Relaxed structures: Fm-3m Au(111) on R-3c AlF3(01-12)

10 cells of Au(111) on 3 of AlF3(01-12), with [1-21] along [01-1-1]; the film is strained by −0.8% and −1.0% in the plane and +1.3% along its normal. The learned potential PET-MAD placed the film on the substrate, for up to three pairs of terminations. DFT then relaxed up to 6 Å on each side of the interface, with the rest of the substrate held and the rest of the film rigid, and the same atoms of each slab alone.

The interface (Al36Au50F108), relaxed in r2SCAN+rVV10:
194
Lattice="0 4.9969 0 -14.3854 0 0 0 0 46.08" pbc="T T F"
F -10.074 1.122 6.546
F -5.279 1.122 6.546
F -0.484 1.122 6.546
F -12.867 2.048 7.927
F -8.072 2.048 7.927
F -3.277 2.048 7.927
F -13.28 4.502 7.872
F -8.485 4.502 7.872
F -3.69 4.502 7.872
Al -14.351 0.986 8.128
Al -9.556 0.986 8.128
Al -4.761 0.986 8.128
Al -11.992 3.463 8.477
Al -7.197 3.463 8.477
Al -2.402 3.463 8.477
F -10.535 2.482 8.639
F -5.74 2.482 8.639
F -0.945 2.482 8.639
F -10.959 4.879 8.59
F -6.164 4.879 8.59
F -1.369 4.879 8.59
F -13.918 0.884 9.981
F -9.123 0.884 9.981
F -4.327 0.884 9.981
F -12.534 3.39 10.121
F -7.738 3.39 10.121
F -2.943 3.39 10.121
F -11.033 1.811 11.422
F -6.238 1.811 11.422
F -1.443 1.811 11.422
F -10.551 4.304 11.419
F -5.755 4.304 11.419
F -0.96 4.304 11.419
Al -14.378 0.793 11.742
Al -9.583 0.793 11.742
Al -4.788 0.793 11.742
Al -11.983 3.288 11.821
Al -7.188 3.288 11.821
Al -2.393 3.288 11.821
F -13.429 2.273 12.138
F -8.634 2.273 12.138
F -3.839 2.273 12.138
F -12.944 4.771 12.138
F -8.149 4.771 12.138
F -3.354 4.771 12.138
F -10.075 0.692 13.518
F -5.28 0.692 13.518
F -0.485 0.692 13.518
F -11.503 3.191 13.518
F -6.708 3.191 13.518
F -1.913 3.191 13.518
F -12.944 1.61 14.897
F -8.149 1.61 14.897
F -3.354 1.61 14.897
F -13.429 4.108 14.897
F -8.634 4.108 14.897
F -3.839 4.108 14.897
Al -9.59 0.593 15.246
Al -4.795 0.593 15.246
Al 0 0.593 15.246
Al -11.988 3.092 15.246
Al -7.193 3.092 15.246
Al -2.398 3.092 15.246
F -10.547 2.075 15.595
F -5.752 2.075 15.595
F -0.957 2.075 15.595
F -11.031 4.573 15.595
F -6.236 4.573 15.595
F -1.441 4.573 15.595
F -13.901 0.494 16.975
F -9.106 0.494 16.975
F -4.311 0.494 16.975
F -12.472 2.993 16.975
F -7.677 2.993 16.975
F -2.882 2.993 16.975
F -11.031 1.412 18.354
F -6.236 1.412 18.354
F -1.441 1.412 18.354
F -10.547 3.911 18.354
F -5.752 3.911 18.354
F -0.957 3.911 18.354
Al -9.59 0.395 18.703
Al -4.795 0.395 18.703
Al 0 0.395 18.703
Al -11.988 2.894 18.703
Al -7.193 2.894 18.703
Al -2.398 2.894 18.703
F -13.429 1.877 19.053
F -8.634 1.877 19.053
F -3.839 1.877 19.053
F -12.944 4.376 19.053
F -8.149 4.376 19.053
F -3.354 4.376 19.053
F -10.075 0.297 20.432
F -5.28 0.297 20.432
F -0.485 0.297 20.432
F -11.503 2.795 20.432
F -6.708 2.795 20.432
F -1.913 2.795 20.432
F -12.918 1.213 21.803
F -8.13 1.219 21.798
F -3.334 1.214 21.804
F -13.416 3.701 21.81
F -8.618 3.706 21.807
F -3.823 3.706 21.813
Al -14.365 0.198 22.13
Al -9.573 0.198 22.127
Al -4.779 0.198 22.129
Al -11.975 2.693 22.195
Al -7.181 2.696 22.197
Al -2.385 2.692 22.197
F -10.528 1.675 22.518
F -5.733 1.676 22.51
F -0.935 1.674 22.522
F -11.006 4.176 22.523
F -6.218 4.182 22.518
F -1.418 4.178 22.518
F -13.821 0.101 23.837
F -9.023 0.098 23.825
F -4.237 0.098 23.833
F -12.446 2.585 23.945
F -7.66 2.593 23.947
F -2.856 2.597 23.949
F -11.01 1.004 25.294
F -6.22 1.009 25.284
F -1.424 1.007 25.289
F -10.586 3.602 25.302
F -5.796 3.6 25.309
F -1.001 3.607 25.317
Al -14.357 0.026 25.493
Al -9.558 0.02 25.481
Al -4.771 0.021 25.489
Al -11.994 2.504 25.76
Al -7.205 2.501 25.759
Al -2.409 2.503 25.765
F -13.465 1.44 26.019
F -8.673 1.436 26.014
F -3.886 1.441 26.011
F -13.054 3.979 26.039
F -8.264 3.974 26.043
F -3.475 3.972 26.054
F -11.45 2.419 27.337
F -6.65 2.385 27.331
F -1.86 2.385 27.339
Au -13.991 0.923 29.755
Au -11.105 0.894 29.796
Au -8.253 0.921 29.774
Au -5.343 0.907 29.767
Au -2.494 0.903 29.798
Au -12.569 3.426 29.807
Au -9.666 3.417 29.778
Au -6.801 3.447 29.829
Au -3.93 3.408 29.781
Au -1.028 3.441 29.808
Au -12.553 1.747 32.206
Au -6.798 1.744 32.202
Au -1.044 1.749 32.206
Au -9.676 1.754 32.212
Au -3.923 1.753 32.212
Au -11.114 4.244 32.222
Au -8.239 4.248 32.227
Au -5.359 4.248 32.227
Au -2.484 4.244 32.222
Au -13.991 4.25 32.228
Au -12.553 0.083 34.596
Au -9.676 0.083 34.596
Au -6.799 0.083 34.596
Au -3.922 0.083 34.596
Au -1.045 0.083 34.596
Au -13.992 2.581 34.596
Au -11.115 2.581 34.596
Au -8.238 2.581 34.596
Au -5.361 2.581 34.596
Au -2.484 2.581 34.596
Au -13.992 0.921 37.002
Au -11.115 0.921 37.002
Au -8.238 0.921 37.002
Au -5.36 0.921 37.002
Au -2.483 0.921 37.002
Au -12.553 3.419 37.002
Au -9.676 3.419 37.002
Au -6.799 3.419 37.002
Au -3.922 3.419 37.002
Au -1.045 3.419 37.002
Au -12.552 1.752 39.468
Au -9.675 1.752 39.468
Au -6.798 1.752 39.468
Au -3.921 1.752 39.468
Au -1.043 1.752 39.468
Au -13.99 4.251 39.468
Au -11.113 4.251 39.468
Au -8.236 4.251 39.468
Au -5.359 4.251 39.468
Au -2.482 4.251 39.468

The strained slab of Fm-3m Au(111) alone (Au50), relaxed in r2SCAN+rVV10:
50
Lattice="0 4.9969 0 -14.3854 0 0 0 0 23.04" pbc="T T F"
Au -13.991 0.92 6.702
Au -11.114 0.918 6.701
Au -8.237 0.919 6.701
Au -5.36 0.919 6.702
Au -2.483 0.919 6.702
Au -12.553 3.418 6.701
Au -9.676 3.417 6.701
Au -6.798 3.418 6.702
Au -3.921 3.417 6.701
Au -1.044 3.418 6.702
Au -12.552 1.757 9.139
Au -9.675 1.756 9.139
Au -6.798 1.755 9.139
Au -3.921 1.755 9.139
Au -1.044 1.756 9.139
Au -13.991 4.255 9.139
Au -11.114 4.255 9.139
Au -8.237 4.254 9.139
Au -5.359 4.253 9.139
Au -2.482 4.254 9.139
Au -12.551 0.095 11.523
Au -9.674 0.095 11.523
Au -6.797 0.095 11.523
Au -3.92 0.095 11.523
Au -1.043 0.095 11.523
Au -13.99 2.594 11.523
Au -11.113 2.594 11.523
Au -8.235 2.594 11.523
Au -5.358 2.594 11.523
Au -2.481 2.594 11.523
Au -13.989 0.933 13.929
Au -11.112 0.933 13.929
Au -8.235 0.933 13.929
Au -5.358 0.933 13.929
Au -2.481 0.933 13.929
Au -12.551 3.432 13.929
Au -9.674 3.432 13.929
Au -6.797 3.432 13.929
Au -3.92 3.432 13.929
Au -1.043 3.432 13.929
Au -12.55 1.765 16.395
Au -9.672 1.765 16.395
Au -6.795 1.765 16.395
Au -3.918 1.765 16.395
Au -1.041 1.765 16.395
Au -13.988 4.263 16.395
Au -11.111 4.263 16.395
Au -8.234 4.263 16.395
Au -5.357 4.263 16.395
Au -2.48 4.263 16.395
